Relaxed structures from a DFT study of Si substituting for Ni at the metastable form of the coincidence interface of Si-terminated NiSi2(111) with N-terminated TiN(111)

They can include metastable forms and reference structures, such as a clean host or a free molecule. Learned potentials proposed many of the starting structures, and made any amorphous part.

A periodic cell (N48Ni36Si72Ti36), relaxed in r2SCAN with the first 45 atoms held:
192
Lattice="9.52 3.2978 0 -7.616 6.5957 0 -0.0978 -0.2688 24.8727" pbc="T T T"
Ti 0.23 1.734 19.207
Ti 2.212 3.739 19.192
Ti -0.53 4.455 19.18
Ti 3.134 1.023 19.334
Ti -2.58 2.3 19.33
Ti -3.425 4.989 19.309
Ti -6.394 5.539 19.324
Ti 4.136 5.991 19.331
Ti 1.374 6.605 19.339
Ti 7.956 2.834 19.395
Ti 5.018 3.283 19.395
Ti -1.523 7.114 19.366
N 4.733 1.567 20.428
N 1.815 2.122 20.371
N -0.968 2.896 20.363
N 6.617 3.94 20.432
N 1.079 4.915 20.362
N 0.097 7.712 20.428
N 0.018 0.171 20.532
N 3.673 4.339 20.528
N -1.768 5.422 20.497
N -3.869 3.402 20.581
N -4.79 5.954 20.581
N 2.978 7.175 20.591
Si -5.063 4.414 21.464
Si 0.92 1.249 21.676
Si -1.271 4.122 21.666
Si 2.285 4.577 21.665
Si 6.45 4.294 22.107
Si 0.495 7.688 22.103
Si -3.096 7.839 22.106
Ni -3.22 3.271 22.644
Ni -4.995 6.576 22.648
Ni 2.54 6.683 22.647
Ni 0.652 3.313 22.863
Ni 8.339 3.252 22.881
Ni 4.474 3.402 22.885
Ni -1.339 6.583 22.905
Si -1.232 2.18 23.397
Si 2.574 2.246 23.407
Si 0.606 5.511 23.41
Si 6.363 2.216 23.459
Si -3.17 5.428 23.485
Si 4.391 5.565 23.486
Si 2.633 8.836 23.491
Si -3.1 3.628 0.073
Si -4.94 6.916 0.073
Si 2.657 6.98 0.078
Si 0.745 3.66 0.196
Si 4.514 3.701 0.214
Si 8.414 3.656 0.209
Si -1.188 6.909 0.229
Ni 2.649 2.512 0.927
Ni -1.196 2.573 0.913
Ni 6.448 2.571 0.912
Ni 0.776 5.894 0.93
Ni -3.09 5.814 0.976
Ni 4.53 5.902 0.973
Ni 2.697 9.158 0.976
Si 0.726 1.474 1.687
Si 2.645 4.75 1.668
Si -1.146 4.767 1.672
Si 6.438 4.783 1.689
Si -3.065 8.043 1.687
Si 0.757 8.088 1.684
Si -4.971 4.768 1.764
Si -1.178 2.629 3.238
Si 2.634 2.595 3.248
Si 6.442 2.631 3.245
Si 0.754 5.937 3.248
Si -6.858 5.91 3.274
Si -3.086 5.901 3.276
Si 4.546 5.937 3.276
Ni 0.703 1.524 4.015
Ni -1.149 4.839 3.991
Ni 2.654 4.799 3.982
Ni 6.454 4.839 4.015
Ni -3.072 8.113 4.01
Ni 0.73 8.154 4
Ni -4.973 4.824 4.105
Si -3.045 3.74 4.818
Si 0.74 3.73 4.772
Si 4.565 3.728 4.787
Si 8.331 3.745 4.849
Si -4.995 7.046 4.809
Si -1.157 7.041 4.782
Si 2.613 7.018 4.774
Si 4.544 1.572 6.346
Si 2.659 4.848 6.322
Si -1.147 4.879 6.339
Si 0.714 8.197 6.346
Si 0.695 1.574 6.374
Si -4.989 4.872 6.413
Si 6.464 4.899 6.369
Ni 2.585 7.031 7.047
Ni -3.025 3.8 7.118
Ni 0.758 3.785 7.051
Ni 4.588 3.768 7.079
Ni -5.013 7.096 7.093
Ni -1.154 7.08 7.064
Ni 8.312 3.793 7.191
Si 4.519 5.993 7.808
Si 2.674 2.744 7.904
Si -6.916 5.923 7.905
Si -3.065 6.032 7.861
Si 0.69 5.963 7.917
Si -1.089 2.725 8.041
Si 6.427 2.714 8.078
Si 0.886 3.879 9.441
Si -5.185 7.297 9.444
Si -3.076 3.981 9.502
Si 4.589 3.995 9.512
Si 2.381 6.985 9.491
Si -1.301 7.339 9.475
Si 8.239 3.972 9.626
Ni 4.428 6.234 10.02
Ni -3.213 6.352 10.095
Ni 0.602 1.709 10.167
Ni 2.789 2.899 10.186
Ni 0.336 5.966 10.18
Ni 2.345 9.134 10.166
Ni -1.143 3.283 10.31
Ni 6.436 5.011 10.33
Si -5.027 5.092 10.453
Si 4.496 1.75 11.318
Si -1.635 5.271 11.319
Si 0.489 7.949 11.326
Si 6.503 3.179 11.487
Si 2.251 3.82 12.185
Si 4.233 6.09 12.205
Si 0.28 1.694 12.262
Si -6.295 5.54 12.339
N 3.716 4.518 13.013
N -1.87 5.42 13.043
N 0.157 0.072 13.111
N 4.679 1.629 13.094
N 1.81 2.285 13.116
N 6.653 3.743 13.144
N 1.093 4.845 13.115
N 3.007 7.211 13.065
N 0.135 7.693 13.082
N -0.876 2.619 13.196
N -3.916 3.211 13.211
N -4.869 6.026 13.261
Ti -2.233 3.739 14.144
Ti -0.252 6.003 14.132
Ti -3.185 6.543 14.159
Ti -1.342 1.03 14.347
Ti 6.351 2.104 14.287
Ti 5.416 4.844 14.33
Ti 3.536 2.703 14.358
Ti 0.604 3.34 14.411
Ti 2.531 5.539 14.413
Ti 1.552 8.239 14.388
Ti 1.646 0.611 14.49
Ti -5.018 4.399 14.479
N -2.555 2.171 15.541
N -0.655 4.411 15.507
N -3.437 4.93 15.539
N -1.564 7.099 15.49
N 3.241 1.077 15.584
N 0.305 1.643 15.604
N 7.921 2.723 15.584
N 5.084 3.247 15.574
N 2.248 3.847 15.577
N -6.343 5.507 15.631
N 4.129 6.02 15.616
N 1.262 6.613 15.559
Ti -1.904 5.486 16.728
Ti 0.012 -0.011 16.844
Ti 4.765 1.62 16.82
Ti 1.93 2.2 16.822
Ti -0.962 2.733 16.776
Ti -3.812 3.265 16.813
Ti 6.648 3.824 16.834
Ti 3.825 4.405 16.834
Ti 0.964 4.976 16.777
Ti -4.721 6.036 16.835
Ti 0.036 7.694 16.823
Ti 2.869 7.168 16.858
N 1.584 0.544 18.041
N 0.63 3.311 17.963
N -2.22 3.874 18.013
N 2.565 5.495 18.035
N -0.283 6.088 18.036
N -1.323 1.112 18.053
N 6.357 2.191 18.117
N 3.53 2.696 18.057
N -5.06 4.399 18.077
N 5.393 4.924 18.087
N -3.128 6.588 18.071
N 1.582 8.266 18.092

A slab (N48Ni35Si73Ti36), relaxed in r2SCAN with the first 45 atoms held:
192
Lattice="9.52 3.2978 0 -7.616 6.5957 0 0 0 37.06" pbc="T T F"
Ti 0.23 1.734 12.432
Ti 2.212 3.739 12.417
Ti -0.53 4.455 12.404
Ti -3.425 4.989 12.533
Ti -6.394 5.539 12.548
Ti -2.58 2.3 12.554
Ti 7.956 2.834 12.62
Ti 5.018 3.283 12.619
Ti 4.136 5.991 12.556
Ti 1.374 6.605 12.563
Ti -1.523 7.114 12.591
Ti -4.482 7.619 12.559
N 1.815 2.122 13.595
N -0.968 2.896 13.588
N 1.079 4.915 13.586
N 6.617 3.94 13.657
N -1.768 5.422 13.721
N 0.097 7.712 13.653
N -2.883 8.163 13.653
N 0.018 0.171 13.757
N -3.869 3.402 13.806
N 3.673 4.339 13.753
N -4.79 5.954 13.805
N 2.978 7.175 13.816
Si -5.063 4.414 14.689
Si 0.92 1.249 14.901
Si -1.271 4.122 14.89
Si 2.285 4.577 14.89
Si 6.45 4.294 15.331
Si 0.495 7.688 15.328
Si -3.096 7.839 15.33
Ni -3.22 3.271 15.869
Ni -4.995 6.576 15.873
Ni 2.54 6.683 15.871
Ni 0.652 3.313 16.087
Ni 8.339 3.252 16.106
Ni 4.474 3.402 16.109
Ni -1.339 6.583 16.13
Si -1.232 2.18 16.622
Si 2.574 2.246 16.631
Si 0.606 5.511 16.635
Si 6.363 2.216 16.683
Si -3.17 5.428 16.709
Si 4.391 5.565 16.71
Si 2.633 8.836 16.715
Si 6.975 5.491 5.45
N -1.084 2.706 6.418
N -3.706 3.21 6.427
N 6.688 3.98 6.438
N 4.781 1.675 6.514
N 1.891 2.196 6.492
N 0.941 4.946 6.491
N -4.739 6.029 6.506
N 2.885 7.143 6.507
N 0.005 7.731 6.515
N -0.018 0.018 6.562
N 3.844 4.41 6.561
N -1.906 5.481 6.558
Ti 6.358 2.233 7.321
Ti 3.475 2.749 7.35
Ti 0.603 3.292 7.261
Ti -5.043 4.379 7.292
Ti 2.524 5.491 7.344
Ti -0.31 6.075 7.348
Ti -6.01 7.137 7.344
Ti -3.166 6.629 7.356
Ti 1.609 8.23 7.358
Ti -1.211 1.05 7.53
Ti -2.203 3.928 7.521
Ti 5.337 4.925 7.539
N 0.31 1.66 8.815
N 2.226 3.843 8.811
N -0.623 4.402 8.808
N -3.487 4.945 8.846
N 1.287 6.617 8.831
N -1.565 7.172 8.847
N -4.428 7.686 8.831
N 7.924 2.771 8.858
N 5.093 3.299 8.857
N -6.334 5.497 8.852
N 6.968 5.504 8.897
N 4.14 6.054 8.855
Ti 1.901 2.19 9.984
Ti -0.961 2.762 10.032
Ti 3.796 4.397 10.043
Ti 0.953 4.962 9.977
Ti -1.893 5.534 10.029
Ti -4.73 6.035 10.034
Ti -7.59 6.586 10.04
Ti 2.882 7.157 10.04
Ti 4.773 1.654 10.059
Ti -3.814 3.306 10.084
Ti 6.65 3.868 10.115
Ti 0.028 7.732 10.061
N 0.648 3.309 11.184
N 2.557 5.501 11.25
N -6.031 7.141 11.25
N 6.354 2.207 11.347
N 3.508 2.703 11.267
N -2.216 3.885 11.251
N -5.076 4.411 11.301
N 8.215 4.418 11.282
N 5.377 4.941 11.312
N -0.264 6.098 11.259
N -3.15 6.606 11.292
N 1.595 8.271 11.299
Si -3.194 3.3 18.177
Si -5.032 6.578 18.179
Si 2.563 6.649 18.178
Si 0.655 3.314 18.301
Si 8.325 3.319 18.314
Si 4.427 3.361 18.316
Si -1.276 6.566 18.33
Ni -1.29 2.23 19.028
Ni 2.567 2.161 19.028
Ni 6.362 2.223 19.013
Ni 0.685 5.546 19.035
Ni -3.179 5.469 19.078
Ni 4.431 5.555 19.082
Ni 2.598 8.807 19.092
Si 0.64 1.122 19.794
Si -1.24 4.419 19.793
Si 2.549 4.391 19.78
Si 6.344 4.427 19.797
Si -3.148 7.687 19.802
Si 0.66 7.728 19.81
Si -5.059 4.415 19.87
Si -1.263 2.222 21.359
Si 2.57 2.179 21.356
Si 6.363 2.228 21.356
Si -3.163 5.497 21.384
Si 0.666 5.534 21.358
Si 4.452 5.53 21.385
Si 2.575 8.802 21.398
Ni 0.642 1.113 22.132
Ni -1.232 4.433 22.121
Ni 2.551 4.374 22.1
Ni 6.354 4.426 22.131
Ni -3.13 7.697 22.137
Ni -5.05 4.416 22.216
Ni 0.634 7.737 22.156
Si -3.127 3.324 22.938
Si 0.639 3.307 22.908
Si 4.464 3.302 22.904
Si 8.254 3.338 22.937
Si -5.052 6.632 22.932
Si 2.538 6.589 22.866
Si -1.247 6.611 22.962
Si 2.544 4.381 24.441
Si 0.652 1.114 24.484
Si -5.05 4.427 24.526
Si -1.251 4.434 24.477
Si 6.364 4.424 24.475
Si -3.13 7.707 24.493
Si 0.626 7.737 24.5
Ni 2.514 6.569 25.13
Ni -3.115 3.326 25.249
Ni 0.632 3.304 25.215
Ni 4.461 3.31 25.201
Ni -5.034 6.649 25.238
Ni 8.253 3.356 25.268
Ni -1.244 6.615 25.302
Si 4.445 5.531 25.915
Si 2.559 8.787 25.898
Si 2.573 2.238 26.058
Si 6.366 2.234 26.069
Si -3.173 5.526 26.116
Si 0.653 5.495 26.057
Si -1.258 2.204 26.195
Si 0.562 3.194 27.51
Si 2.5 6.565 27.513
Si 4.485 3.381 27.59
Si -2.978 3.262 27.679
Si -1.258 6.619 27.717
Si -5.112 6.725 27.708
Si 8.312 3.439 27.785
Ni 4.466 5.64 28.106
Ni 2.578 8.703 28.079
Ni 6.387 2.265 28.336
Ni 2.629 2.369 28.332
Ni 0.659 5.432 28.358
Ni -3.203 5.52 28.407
Ni 0.577 1.141 28.833
Si -1.305 4.423 29.1
Si 6.239 4.505 29.132
Si 0.702 7.715 29.137
Si -3.158 7.77 29.092
Si -5.112 4.444 29.316
Si 2.685 4.543 29.271
Si 0.679 3.173 29.944
Si 2.412 9.108 30.311
Si 4.463 5.574 30.541

A slab (N48Ni35Si73Ti36), relaxed in r2SCAN with the first 45 atoms held:
192
Lattice="9.52 3.2978 0 -7.616 6.5957 0 0 0 37.06" pbc="T T F"
Ti 0.23 1.734 12.432
Ti 2.212 3.739 12.417
Ti -0.53 4.455 12.404
Ti -3.425 4.989 12.533
Ti -6.394 5.539 12.548
Ti -2.58 2.3 12.554
Ti 7.956 2.834 12.62
Ti 5.018 3.283 12.619
Ti 4.136 5.991 12.556
Ti 1.374 6.605 12.563
Ti -1.523 7.114 12.591
Ti -4.482 7.619 12.559
N 1.815 2.122 13.595
N -0.968 2.896 13.588
N 1.079 4.915 13.586
N 6.617 3.94 13.657
N -1.768 5.422 13.721
N 0.097 7.712 13.653
N -2.883 8.163 13.653
N 0.018 0.171 13.757
N -3.869 3.402 13.806
N 3.673 4.339 13.753
N -4.79 5.954 13.805
N 2.978 7.175 13.816
Si -5.063 4.414 14.689
Si 0.92 1.249 14.901
Si -1.271 4.122 14.89
Si 2.285 4.577 14.89
Si 6.45 4.294 15.331
Si 0.495 7.688 15.328
Si -3.096 7.839 15.33
Ni -3.22 3.271 15.869
Ni -4.995 6.576 15.873
Ni 2.54 6.683 15.871
Ni 0.652 3.313 16.087
Ni 8.339 3.252 16.106
Ni 4.474 3.402 16.109
Ni -1.339 6.583 16.13
Si -1.232 2.18 16.622
Si 2.574 2.246 16.631
Si 0.606 5.511 16.635
Si 6.363 2.216 16.683
Si -3.17 5.428 16.709
Si 4.391 5.565 16.71
Si 2.633 8.836 16.715
N 0.004 0.007 6.517
N 4.776 1.659 6.527
N 1.918 2.204 6.502
N -0.951 2.757 6.501
N -3.806 3.308 6.52
N 6.666 3.854 6.529
N 3.822 4.407 6.517
N 0.964 4.965 6.501
N -1.897 5.513 6.513
N -4.75 6.053 6.519
N 2.866 7.162 6.521
N 0.008 7.715 6.528
Ti 1.592 0.561 7.323
Ti -1.262 1.108 7.332
Ti 3.501 2.76 7.331
Ti 0.643 3.309 7.299
Ti -2.212 3.861 7.319
Ti -5.069 4.409 7.336
Ti 5.408 4.957 7.343
Ti 2.549 5.505 7.323
Ti -0.31 6.06 7.327
Ti -3.167 6.612 7.338
Ti 1.593 8.252 7.343
Ti 6.355 2.21 7.363
N 0.315 1.654 8.839
N 2.24 3.851 8.839
N -0.625 4.419 8.836
N -2.549 2.211 8.867
N 7.933 2.769 8.886
N 5.084 3.298 8.886
N -3.481 4.96 8.879
N -6.343 5.509 8.884
N 4.133 6.053 8.884
N 1.289 6.622 8.867
N -1.567 7.162 8.882
N -4.426 7.69 8.866
Ti 0.004 0.01 10.014
Ti 1.914 2.192 9.979
Ti -0.959 2.765 9.974
Ti -3.813 3.312 10.035
Ti 3.82 4.407 10.013
Ti 0.975 4.97 9.973
Ti -1.896 5.514 9.999
Ti -4.751 6.046 10.036
Ti 2.873 7.166 10.043
Ti 6.653 3.863 10.066
Ti 0.024 7.722 10.062
Ti -2.845 8.239 10.06
N 1.581 0.55 11.249
N 0.642 3.308 11.178
N -2.215 3.877 11.239
N 2.562 5.499 11.249
N 6.355 2.213 11.346
N 3.509 2.708 11.268
N -5.07 4.408 11.298
N 8.212 4.427 11.269
N 5.385 4.946 11.301
N -0.269 6.092 11.259
N -3.146 6.6 11.29
N 1.592 8.277 11.301
Si -3.192 3.297 18.176
Si -5.029 6.576 18.18
Si 2.566 6.646 18.179
Si 0.655 3.307 18.303
Si 8.327 3.312 18.314
Si 4.431 3.358 18.316
Si -1.273 6.56 18.331
Ni -1.294 2.221 19.031
Ni 2.57 2.161 19.028
Ni 6.364 2.217 19.01
Ni 0.688 5.538 19.032
Ni -3.179 5.466 19.079
Ni 4.437 5.552 19.081
Ni 2.602 8.805 19.09
Si 0.644 1.12 19.792
Si -1.237 4.412 19.786
Si 2.556 4.392 19.783
Si 6.342 4.418 19.804
Si -3.146 7.683 19.803
Si 0.663 7.723 19.803
Si -5.058 4.41 19.871
Si -1.268 2.21 21.361
Si 2.572 2.181 21.356
Si 6.365 2.216 21.353
Si -3.164 5.49 21.384
Si 0.67 5.521 21.356
Si 4.456 5.528 21.386
Si 2.574 8.798 21.396
Ni 0.645 1.114 22.128
Ni -1.232 4.42 22.111
Ni 2.564 4.379 22.107
Ni 6.348 4.407 22.146
Ni -3.131 7.692 22.138
Ni 0.641 7.719 22.143
Ni -5.055 4.411 22.22
Si -3.13 3.312 22.925
Si 0.652 3.31 22.897
Si 4.457 3.288 22.928
Si 8.259 3.32 22.921
Si -5.05 6.626 22.933
Si -1.244 6.6 22.95
Si 2.54 6.587 22.892
Si 2.556 4.38 24.448
Si 0.653 1.112 24.472
Si -5.047 4.411 24.524
Si -1.24 4.418 24.46
Si 6.357 4.402 24.485
Si -3.131 7.694 24.486
Si 0.632 7.714 24.483
Ni -3.107 3.313 25.236
Ni 0.649 3.309 25.206
Ni 8.263 3.322 25.241
Ni -5.04 6.638 25.248
Ni 2.524 6.571 25.177
Ni 4.449 3.284 25.254
Ni -1.241 6.588 25.298
Si 4.461 5.515 25.947
Si 2.565 8.785 25.945
Si -1.246 2.196 26.078
Si 2.556 2.213 26.106
Si 6.365 2.208 26.081
Si -3.157 5.502 26.098
Si 0.66 5.506 26.086
Si 0.628 3.326 27.491
Si -3.108 3.288 27.621
Si 4.442 3.297 27.647
Si 8.274 3.285 27.633
Si 2.526 6.56 27.554
Si -5.053 6.651 27.637
Si -1.27 6.603 27.705
Ni 4.467 5.556 28.142
Ni 2.598 8.733 28.139
Ni -1.199 2.185 28.386
Ni 6.357 2.219 28.364
Ni 2.486 2.261 28.419
Ni -3.208 5.489 28.398
Ni 0.665 5.481 28.397
Si -3.189 7.728 29.141
Si -1.33 4.428 29.152
Si 6.305 4.444 29.191
Si 0.726 7.741 29.182
Si 0.644 0.901 29.257
Si 2.709 4.522 29.268
Si 4.419 7.67 29.33
Si 0.655 3.279 30.072
Si 4.539 5.497 30.57
Si 2.511 8.728 30.573
